Relaxed structures: Fm-3m MgS(100) on I4/mmm Ca2ZnN2(001)

5 cells of MgS(100) on 5 of Ca2ZnN2(001), with [03-1] along [2-10]; the film is strained by −2.7% and −2.7% in the plane and +1.9% along its normal. The learned potential PET-MAD placed the film on the substrate, for up to three pairs of terminations. DFT then relaxed up to 6 Å on each side of the interface, with the rest of the substrate held and the rest of the film rigid, and the same atoms of each slab alone.

The interface (40 Ca, 35 Mg, 40 N, 35 S and 20 Zn atoms), relaxed in r2SCAN+rVV10:
170
Lattice="3.5633 7.1265 0 -7.1265 3.5633 0 0 0 56" pbc="T T F"
Ca 0.001 0.002 7.063
Ca -3.562 3.565 7.063
Ca 0.001 3.565 7.063
Ca -3.562 7.128 7.063
Ca 0.001 7.128 7.063
N -1.784 1.784 7.305
N -5.347 5.347 7.305
N -1.784 5.347 7.305
N 1.78 5.347 7.305
N -1.784 8.911 7.305
Zn -1.78 1.784 9.132
Zn -5.344 5.347 9.132
Zn -1.78 5.347 9.132
Zn 1.783 5.347 9.132
Zn -1.78 8.91 9.132
N -1.779 1.78 10.951
N -5.343 5.343 10.951
N -1.779 5.343 10.951
N 1.784 5.343 10.951
N -1.779 8.906 10.951
Ca 0 -0.001 11.154
Ca -3.563 3.562 11.154
Ca 0 3.562 11.154
Ca -3.563 7.126 11.154
Ca 0 7.126 11.154
Ca -1.782 1.782 13.321
Ca -5.345 5.345 13.321
Ca -1.782 5.345 13.321
Ca 1.782 5.345 13.321
Ca -1.782 8.908 13.321
N 0 0 13.533
N -3.563 3.563 13.533
N 0 3.563 13.533
N -3.563 7.127 13.533
N 0 7.127 13.533
Zn 0 0 15.36
Zn -3.563 3.563 15.36
Zn 0 3.563 15.36
Zn -3.563 7.127 15.36
Zn 0 7.127 15.36
N 0 0 17.186
N -3.563 3.563 17.186
N 0 3.563 17.186
N -3.563 7.127 17.186
N 0 7.127 17.186
Ca -1.782 1.782 17.398
Ca -5.345 5.345 17.398
Ca -1.782 5.345 17.398
Ca 1.782 5.345 17.398
Ca -1.782 8.908 17.398
Ca 0 0 19.585
Ca -3.563 3.563 19.585
Ca 0 3.563 19.585
Ca -3.563 7.127 19.585
Ca 0 7.127 19.585
N -1.782 1.782 19.798
N -5.345 5.345 19.798
N -1.782 5.345 19.798
N 1.782 5.345 19.798
N -1.782 8.908 19.798
Zn -1.782 1.782 21.624
Zn -5.345 5.345 21.624
Zn -1.782 5.345 21.624
Zn 1.782 5.345 21.624
Zn -1.782 8.908 21.624
N -1.782 1.782 23.451
N -5.345 5.345 23.451
N -1.782 5.345 23.451
N 1.782 5.345 23.451
N -1.782 8.908 23.451
Ca 0 0 23.663
Ca -3.563 3.563 23.663
Ca 0 3.563 23.663
Ca -3.563 7.127 23.663
Ca 0 7.127 23.663
Ca -1.78 8.907 25.816
Ca -1.787 1.773 25.851
Ca -5.336 5.337 25.851
Ca -1.788 5.351 25.851
Ca 1.791 5.351 25.851
N -0.001 0.001 26.004
N -3.56 3.564 26.005
N -3.564 7.125 26.004
N 0.002 7.124 26.005
N 0.002 3.562 26.304
Zn -3.566 3.543 27.823
Zn -3.548 7.136 27.822
Zn -0.008 7.129 27.823
Zn -3.541 10.675 27.822
Zn 0.01 3.556 28.129
N -3.535 3.546 29.632
N -7.107 3.565 29.63
N -3.562 7.119 29.63
N 0.01 7.101 29.632
Ca -1.778 1.7 29.935
Ca -5.262 5.322 29.936
Ca -1.841 5.341 29.936
Ca 1.804 5.405 29.937
Ca -1.768 8.896 29.941
N 0.015 3.551 30.025
Mg 0.022 3.547 32.089
S -0.338 1.066 32.927
S -2.45 3.909 32.928
S 0.394 6.021 32.927
S -4.622 6.74 32.926
S -1.754 8.888 32.937
Mg -4.94 4.249 33.233
Mg -2.131 6.401 33.236
Mg 0.734 8.51 33.235
Mg -4.241 9.265 33.234
Mg -0.317 1.11 35.625
Mg -2.403 3.888 35.626
Mg 0.375 5.974 35.627
Mg -4.666 6.759 35.625
S -4.937 4.242 35.706
S -2.132 6.405 35.707
S 0.729 8.508 35.707
Mg -1.753 8.887 35.72
S -4.235 9.266 35.706
S 0.029 3.542 35.775
S -0.327 1.047 38.34
Mg 0.03 3.542 38.34
S -2.465 3.898 38.34
Mg -4.959 4.254 38.34
S 0.386 6.036 38.34
Mg -2.108 6.392 38.34
S -4.603 6.748 38.34
Mg 0.742 8.53 38.34
S -1.752 8.886 38.34
Mg -4.246 9.243 38.34
Mg -0.327 1.047 40.979
S 0.03 3.542 40.979
Mg -2.465 3.898 40.979
S -4.959 4.254 40.979
Mg 0.386 6.036 40.979
S -2.108 6.392 40.979
Mg -4.603 6.748 40.979
S 0.742 8.53 40.979
Mg -1.752 8.886 40.979
S -4.246 9.243 40.979
S -0.327 1.047 43.618
Mg 0.03 3.542 43.618
S -2.465 3.898 43.618
Mg -4.959 4.254 43.618
S 0.386 6.036 43.618
Mg -2.108 6.392 43.618
S -4.603 6.748 43.618
Mg 0.742 8.53 43.618
S -1.752 8.886 43.618
Mg -4.246 9.243 43.618
S 0.029 3.538 46.222
S -4.959 4.251 46.222
S -2.109 6.389 46.222
S 0.742 8.527 46.222
S -4.247 9.24 46.222
Mg -0.327 1.045 46.313
Mg -2.465 3.895 46.313
Mg 0.385 6.033 46.313
Mg -4.603 6.746 46.313
Mg -1.753 8.884 46.313
Mg 0.028 3.538 48.761
Mg -4.96 4.251 48.761
Mg -2.11 6.389 48.761
Mg 0.741 8.527 48.761
Mg -4.248 9.239 48.761
S -0.327 1.043 48.96
S -2.465 3.893 48.96
S 0.386 6.031 48.96
S -4.603 6.744 48.96
S -1.752 8.882 48.96

The strained slab of Fm-3m MgS(100) alone (35 Mg and 35 S atoms), relaxed in r2SCAN+rVV10:
70
Lattice="3.5633 7.1265 0 -7.1265 3.5633 0 0 0 30.24" pbc="T T F"
S -0.323 1.044 7.129
S -2.461 3.895 7.128
S 0.39 6.033 7.129
S -4.599 6.746 7.128
S -1.748 8.884 7.128
Mg 0.033 3.539 7.328
Mg -4.955 4.251 7.328
Mg -2.105 6.389 7.329
Mg 0.746 8.527 7.329
Mg -4.243 9.24 7.329
Mg -0.323 1.045 9.794
Mg -2.461 3.896 9.793
Mg 0.39 6.034 9.794
Mg -4.599 6.746 9.794
Mg -1.748 8.884 9.793
S 0.034 3.539 9.862
S -4.955 4.252 9.862
S -2.104 6.39 9.862
S 0.746 8.528 9.862
S -4.242 9.241 9.862
S -0.323 1.046 12.482
Mg 0.034 3.541 12.482
S -2.461 3.897 12.482
Mg -4.955 4.253 12.482
S 0.39 6.035 12.482
Mg -2.104 6.391 12.482
S -4.599 6.748 12.482
Mg 0.746 8.529 12.482
S -1.748 8.886 12.482
Mg -4.242 9.242 12.482
Mg -0.323 1.046 15.121
S 0.034 3.541 15.121
Mg -2.461 3.897 15.121
S -4.955 4.253 15.121
Mg 0.39 6.035 15.121
S -2.104 6.391 15.121
Mg -4.599 6.748 15.121
S 0.746 8.529 15.121
Mg -1.748 8.886 15.121
S -4.242 9.242 15.121
S -0.323 1.046 17.76
Mg 0.034 3.541 17.76
S -2.461 3.897 17.76
Mg -4.955 4.253 17.76
S 0.39 6.035 17.76
Mg -2.104 6.391 17.76
S -4.599 6.748 17.76
Mg 0.746 8.529 17.76
S -1.748 8.886 17.76
Mg -4.242 9.242 17.76
S 0.033 3.538 20.364
S -4.955 4.25 20.364
S -2.104 6.388 20.364
S 0.746 8.526 20.364
S -4.242 9.239 20.364
Mg -0.323 1.044 20.455
Mg -2.461 3.895 20.455
Mg 0.389 6.033 20.455
Mg -4.599 6.745 20.455
Mg -1.749 8.883 20.455
Mg 0.032 3.537 22.903
Mg -4.956 4.25 22.903
Mg -2.106 6.388 22.903
Mg 0.745 8.526 22.903
Mg -4.244 9.238 22.903
S -0.323 1.042 23.102
S -2.461 3.893 23.102
S 0.39 6.03 23.102
S -4.598 6.743 23.102
S -1.748 8.881 23.102
